Relaxed point defects in SrMgPd (Pnma)

Each is one defect in a periodic cell, named by the atoms that it adds and removes. Nearby atoms may have rearranged, and its site needn't be the most stable one. Unless it was free, the lattice is the bulk crystal's, which may come from another functional.

One interstitial H atom (HMg12Pd12Sr12), relaxed in r2SCAN with the lattice free:
37
Lattice="-7.6575 0 -0.0362 -0.0416 0.0001 -8.9362 0 -13.2325 -0.0001" pbc="T T T"
Mg -4.862 -9.934 -8.473
Mg -4.831 -5.589 -8.406
Mg -4.831 -1.046 -8.406
Pd -2.143 -9.934 -7.936
Pd -2.101 -5.556 -7.91
Pd -2.101 -1.079 -7.91
Sr -7.442 -12.127 -7.431
Sr -7.442 -7.74 -7.431
Sr -7.434 -3.317 -7.412
Sr -3.629 -3.318 -6.181
Sr -3.595 -12.101 -6.08
Sr -3.595 -7.766 -6.08
Pd -5.972 -9.934 -5.577
Pd -5.982 -5.549 -5.584
Pd -5.981 -1.086 -5.584
Mg -1.012 -9.934 -4.994
Mg -1.058 -5.549 -5.033
Mg -1.058 -1.086 -5.033
Mg -6.722 -3.318 -4.234
Mg -6.622 -12.141 -4.021
Mg -6.622 -7.726 -4.021
Pd -1.732 -3.318 -3.505
Pd -1.679 -12.148 -3.427
Pd -1.679 -7.72 -3.427
Sr -4.041 -9.934 -2.905
Sr -4.074 -5.473 -2.903
Sr -4.074 -1.162 -2.903
H -6.191 -3.318 -2.305
Sr -0.172 -5.472 -1.664
Sr -0.172 -1.163 -1.664
Sr -0.188 -9.934 -1.632
Pd -5.485 -12.15 -1.125
Pd -5.485 -7.718 -1.125
Pd -5.372 -3.318 -0.804
Mg -2.759 -12.146 -0.577
Mg -2.759 -7.721 -0.577
Mg -2.705 -3.318 -0.51
